Relaxed surfaces of AsP3B4 (Pmn21)

Miller indices refer to the conventional cell with roughly a = 6.5 Å, b = 5.6 Å, c = 5.4 Å. A slab's termination, or an adsorbate's site, needn't be the most stable one. Unless it was free, the lattice is the bulk crystal's, which may come from another functional.

A (010) slab (4 As, 16 B and 12 P atoms), relaxed in r2SCAN:
32
Lattice="5.364 0 0 0 6.4657 0 0 0 23.2507" pbc="T T F"
As 2.679 0 6.822
P 2.64 3.233 7.026
B 0.791 0 7.314
B 0.84 3.233 7.34
B 3.347 1.646 7.888
P 5.317 1.619 7.863
B 3.347 4.82 7.888
P 5.317 4.846 7.863
B 0.695 1.562 9.744
P 2.669 1.608 9.741
B 0.695 4.903 9.744
P 2.669 4.858 9.741
B 3.365 0 10.623
P 5.345 0 10.67
B 3.267 3.233 10.697
As 5.341 3.233 10.694
B 0.585 0 12.553
As 2.659 0 12.557
B 0.683 3.233 12.628
P 2.663 3.233 12.581
P 5.351 1.625 13.51
B 3.377 1.67 13.507
B 3.377 4.795 13.507
P 5.351 4.84 13.51
B 0.665 1.587 15.362
P 2.635 1.614 15.387
B 0.665 4.879 15.362
P 2.635 4.852 15.387
B 3.522 0 15.91
B 3.473 3.233 15.936
P 5.322 0 16.225
As 5.361 3.233 16.428

A (100) slab (4 As, 16 B and 12 P atoms), relaxed in r2SCAN with the first 16 atoms held:
32
Lattice="5.364 0 0 0 5.599 0 0 0 25.2503" pbc="T T F"
P 0.001 1.874 10.232
B 3.381 1.896 10.173
P 2.683 3.725 10.225
B 0.699 3.703 10.283
B 0.602 0.914 11.845
As 2.678 0.929 11.845
P 0.003 4.642 11.845
B 3.385 4.591 11.845
B 0.699 3.703 13.406
P 0.001 1.874 13.458
B 3.381 1.896 13.516
P 2.683 3.725 13.464
B 0.703 1.008 15.077
P 2.685 0.957 15.077
B 3.284 4.685 15.077
As 5.36 4.67 15.077
P 5.324 1.839 6.964
P 2.647 3.731 6.976
B 3.512 2.08 7.337
B 0.835 3.476 7.279
P 2.663 0.928 8.59
B 0.705 1.006 8.607
B 3.29 4.678 8.604
As 5.342 4.695 8.596
B 3.377 1.891 16.67
P 5.343 1.898 16.7
P 2.658 3.709 16.698
B 0.699 3.706 16.771
B 0.76 0.707 17.966
B 3.504 4.845 17.965
P 5.312 4.642 18.35
As 2.655 0.994 18.454

A (110) slab (6 As, 24 B and 18 P atoms), relaxed in r2SCAN with the first 16 atoms held:
48
Lattice="5.364 0 0 0 8.553 0 0 0 25.8827" pbc="T T F"
P 0.001 4.895 11.173
B 3.381 4.865 11.227
P 2.685 3.07 11.539
B 0.703 3.104 11.578
P 0.003 7.927 12.209
B 3.385 7.893 12.171
B 0.699 6.132 12.521
P 2.683 6.102 12.576
P 0.001 2.446 13.293
B 3.381 2.505 13.271
B 0.602 0.598 13.623
As 2.678 0.608 13.634
As 5.36 5.501 14.347
B 3.284 5.511 14.358
B 0.699 3.604 14.71
P 2.683 3.663 14.688
P 5.322 1.205 6.91
B 3.51 1.059 7.311
P 2.639 7.937 7.259
B 0.823 8.217 7.597
P 5.326 4.267 7.975
B 0.689 2.474 8.243
P 2.646 2.438 8.299
B 3.533 4.106 8.281
P 5.346 7.302 9.049
B 3.386 7.394 9.015
B 0.599 5.477 9.381
As 2.658 5.514 9.38
As 0.005 1.84 10.105
B 3.3 1.83 10.136
B 0.704 8.497 10.474
P 2.685 8.539 10.452
P 5.362 0.019 15.421
B 3.383 8.515 15.456
P 2.686 6.72 15.79
B 0.712 6.782 15.794
B 3.38 3.018 16.417
P 5.352 3.023 16.453
B 0.704 1.246 16.795
P 2.669 1.24 16.794
B 0.795 4.396 17.494
B 3.368 6.129 17.542
P 5.327 6.108 17.549
As 2.681 4.218 17.976
B 3.451 0.346 18.276
B 0.841 7.448 18.566
As 5.35 0.701 18.712
P 2.653 7.325 18.95

A (120) slab (8 As, 32 B and 24 P atoms), relaxed in r2SCAN:
64
Lattice="5.364 0 0 0 14.0915 0 0 0 23.6847" pbc="T T F"
P 2.629 1.118 6.879
P 5.301 2.962 7.11
B 0.82 1.291 7.289
B 3.484 2.701 7.453
P 2.62 6.671 7.535
As 5.329 8.632 7.641
B 0.809 6.839 7.92
B 3.437 8.283 8.108
As 2.67 12.185 8.083
B 3.348 0.039 8.38
P 5.311 14.08 8.384
B 0.776 12.376 8.542
P 2.651 3.726 8.829
B 0.687 3.753 8.772
B 3.373 5.533 8.979
P 5.331 5.547 9.022
B 0.691 9.297 9.522
P 2.656 9.302 9.514
B 3.365 11.097 9.72
P 5.337 11.107 9.706
B 0.694 0.705 10.128
P 2.669 0.732 10.098
B 3.275 2.594 10.364
As 5.347 2.62 10.352
B 0.592 6.291 10.768
As 2.665 6.295 10.77
B 3.37 8.214 11.007
P 5.349 8.158 10.977
B 0.69 11.91 11.369
P 2.668 11.866 11.389
B 3.366 13.696 11.545
P 5.347 13.715 11.596
P 2.665 3.343 12.088
B 0.684 3.363 12.14
B 3.372 5.148 12.315
P 5.35 5.192 12.296
B 0.688 8.844 12.678
P 2.667 8.901 12.708
B 3.274 10.767 12.917
As 5.347 10.763 12.915
As 2.665 0.347 13.332
B 0.593 0.372 13.321
P 5.351 2.234 13.587
B 3.376 2.262 13.557
B 0.683 5.961 13.965
P 2.655 5.952 13.979
B 3.373 7.761 14.163
P 5.338 7.756 14.171
B 0.691 11.525 14.705
P 2.649 11.512 14.662
B 3.369 13.305 14.912
P 5.333 13.332 14.856
B 3.458 4.682 15.142
B 0.666 2.928 15.305
P 2.629 2.978 15.301
As 5.352 4.873 15.602
B 0.755 8.775 15.577
B 3.491 10.219 15.765
As 2.647 8.426 16.044
P 5.302 10.387 16.149
B 0.802 0.266 16.232
B 3.502 1.676 16.396
P 2.619 0.005 16.575
P 5.311 1.849 16.806
